Relaxed surfaces of Ba2SnB6S12 (R-3)

Miller indices refer to the conventional cell with roughly a = 8.8 Å, c = 21.8 Å. A slab's termination, or an adsorbate's site, needn't be the most stable one. Unless it was free, the lattice is the bulk crystal's, which may come from another functional.

A (0001) slab (24 B, 8 Ba, 48 S and 4 Sn atoms), relaxed in r2SCAN:
84
Lattice="8.793 0 0 0 15.2299 0 0 0 30.0184" pbc="T T F"
Sn 8.701 15.193 8.354
S 2.488 2.816 9.248
S 1.255 11.654 9.31
S 4.919 0.686 9.541
B 3.163 1.179 9.513
B 3.731 4.144 9.538
S 0.769 8.457 9.516
B 1.851 9.918 9.516
S 5.547 3.864 9.636
S 3.6 9.745 9.63
B 8.288 11.809 9.646
B 6.016 2.128 9.656
S 3.075 5.76 9.677
S 6.718 7.403 9.749
B 7.782 8.807 9.683
S 7.057 10.502 9.774
S 2.076 14.989 9.795
S 7.807 1.893 9.876
S 7.549 13.464 9.901
Ba 0.057 5.212 10.594
Ba 4.339 12.569 10.772
Ba 4.404 7.655 11.892
Ba 8.783 15.221 12.508
S 0.929 3.08 12.97
S 6.615 5.324 13.075
S 1.282 6.868 13.113
S 2.176 12.92 13.125
S 5.701 14.489 13.096
B 5.016 0.895 13.248
B 2.69 2.865 13.168
B 5.547 3.901 13.243
B 0.567 8.512 13.233
S 1.816 9.83 13.241
S 5.259 10.666 13.229
B 1.099 11.496 13.247
S 3.211 1.123 13.282
S 3.777 4.316 13.272
B 7.036 10.459 13.322
S 6.248 2.229 13.4
S 7.564 8.723 13.36
S 8.129 11.908 13.415
Sn 8.781 5.103 14.891
Sn 4.409 12.665 15.127
S 6.941 0.31 16.618
S 5.06 5.86 16.603
S 1.185 1.415 16.736
B 6.154 7.309 16.697
S 5.625 9.045 16.658
S 0.62 13.452 16.746
B 8.174 1.644 16.77
B 3.298 6.272 16.771
S 7.931 7.102 16.79
S 2.581 7.938 16.778
B 3.829 9.256 16.785
B 7.642 13.867 16.775
S 7.489 3.279 16.922
S 2.221 4.848 16.894
S 3.115 10.9 16.905
S 6.574 12.444 16.943
B 1.707 14.903 16.85
S 3.468 14.688 17.049
Ba 4.407 2.547 17.51
Ba 8.786 10.113 18.126
Ba 0.057 5.199 19.246
Ba 4.339 12.556 19.425
S 5.382 0.645 20.142
S 5.641 4.304 20.118
S 2.321 2.779 20.223
S 6.132 7.267 20.244
B 5.407 8.961 20.335
S 6.472 10.365 20.27
S 1.321 12.008 20.342
B 7.173 0.411 20.363
B 4.901 5.959 20.372
S 0.797 8.023 20.388
S 7.643 13.904 20.383
B 1.233 1.359 20.506
S 8.27 1.852 20.477
B 2.546 7.85 20.503
S 3.628 9.311 20.502
B 0.666 13.624 20.48
S 3.142 6.115 20.708
S 1.908 14.952 20.771
Sn 4.489 2.575 21.665

A (01-15) slab (18 B, 6 Ba, 36 S and 3 Sn atoms), relaxed in r2SCAN with the first 23 atoms held:
63
Lattice="8.793 0 0 4.3965 14.5471 0 0 0 26.7856" pbc="T T F"
S 10.978 11.16 11.443
S 2.211 3.042 11.621
S 7.508 9.8 12.205
S 8.162 2.283 12.316
B 1.136 1.875 12.445
S 5.297 1.1 12.709
B 7.064 0.98 12.947
S 10.001 8.055 12.913
B 8.201 8.296 12.877
S 1.839 0.458 13.339
Ba 4.396 9.554 13.313
Sn 4.396 3.779 13.393
S 6.954 7.101 13.447
Ba 8.793 12.552 13.472
B 10.521 6.579 13.839
B 4.989 13.81 13.909
S 11.981 14.051 13.873
S 3.496 6.459 14.076
B 7.657 5.684 14.34
S 9.424 5.275 14.47
S 5.682 12.306 14.581
S 6.582 4.517 15.164
S 11.004 10.945 15.343
S 6.194 9.89 8.39
S 7.466 2.021 8.547
S 3.329 8.868 8.615
S 9.327 7.501 9.007
B 5.107 8.633 8.99
B 2.326 7.441 9.088
S 1.172 0.248 9.193
B 8.148 0.495 9.167
S 2.97 5.783 9.562
Sn 8.522 10.132 9.619
Ba 4.504 1.418 9.722
S 11.327 13.759 9.661
S 5.797 7.271 10.019
Ba 8.56 4.633 10.085
B 4.702 5.836 10.103
B 6.085 13.329 10.153
S 7.843 13.065 10.341
B 12.007 12.383 10.669
S 5.471 4.346 10.767
S 4.988 12.138 10.959
S 8.202 9.968 15.827
S 3.322 3.213 16.018
B 9.976 9.723 16.117
S 5.347 9.041 16.445
B 7.105 8.776 16.632
B 4.091 1.722 16.683
Ba 9.026 2.925 16.701
S 2.996 0.287 16.767
Ba 4.289 6.141 17.064
S 10.656 8.347 17.125
S 5.823 1.776 17.223
Sn 4.667 11.973 17.167
B 9.438 7.063 17.619
S 7.621 7.31 17.593
B 6.467 0.117 17.698
S 8.259 0.057 17.778
B 8.082 13.473 17.795
S 10.119 5.538 18.239
S 9.861 13.238 18.171
S 6.996 12.216 18.395

A (0001) slab (18 B, 6 Ba, 36 S and 3 Sn atoms), relaxed in r2SCAN with the first 23 atoms held:
63
Lattice="8.793 0 0 -4.3965 7.6149 0 0 0 35.5237" pbc="T T F"
Ba 4.396 2.538 13.405
Ba 0 5.077 15.009
S 5.297 0.534 15.856
S 2.211 2.761 15.856
S 5.682 4.32 15.856
B 7.064 0.314 16.005
B 1.136 1.34 16.005
B 4.989 5.961 16.005
S -0.631 1.759 16.091
S 3.189 6.189 16.091
S -2.557 7.282 16.091
Sn 4.396 2.538 17.762
S 0.631 3.317 19.432
S -1.839 5.41 19.432
S 1.208 6.503 19.432
B -1.136 3.737 19.519
B 1.729 4.763 19.519
B -0.592 6.731 19.519
S 3.111 0.757 19.668
S 6.582 2.316 19.668
S 3.496 4.542 19.668
Ba 0 0 20.515
Ba 4.396 2.538 22.118
S 0.89 3.015 8.714
S -2.23 5.337 8.714
S 1.34 6.878 8.714
B 5.015 0.884 8.864
S 3.21 1.096 8.899
S 6.239 2.231 8.899
B 2.655 2.83 8.864
B 5.52 3.901 8.864
S 3.741 4.287 8.899
Ba 0 0 9.413
Sn 0 5.077 10.288
S 6.949 0.299 12.317
S 1.181 1.447 12.317
S 5.059 5.869 12.317
B -0.631 1.664 12.466
B 3.271 6.236 12.466
B -2.64 7.329 12.466
S -1.322 3.283 12.585
S 2.214 4.829 12.585
S -0.892 7.118 12.585
S 6.579 0.248 22.939
S 1.322 1.793 22.939
S 5.289 5.574 22.939
B 0.631 3.413 23.058
B -1.757 5.362 23.058
B 1.126 6.455 23.058
S -1.181 3.63 23.207
S 1.844 4.777 23.207
S -0.662 6.823 23.207
Sn 0 0 25.236
Ba 0 5.077 26.111
S 5.052 0.79 26.625
S 2.554 2.845 26.625
S 5.583 3.98 26.625
B 3.273 1.176 26.66
B 6.138 2.247 26.66
B 3.778 4.192 26.66
S -0.89 2.061 26.81
S 3.056 5.814 26.81
S -2.167 7.355 26.81
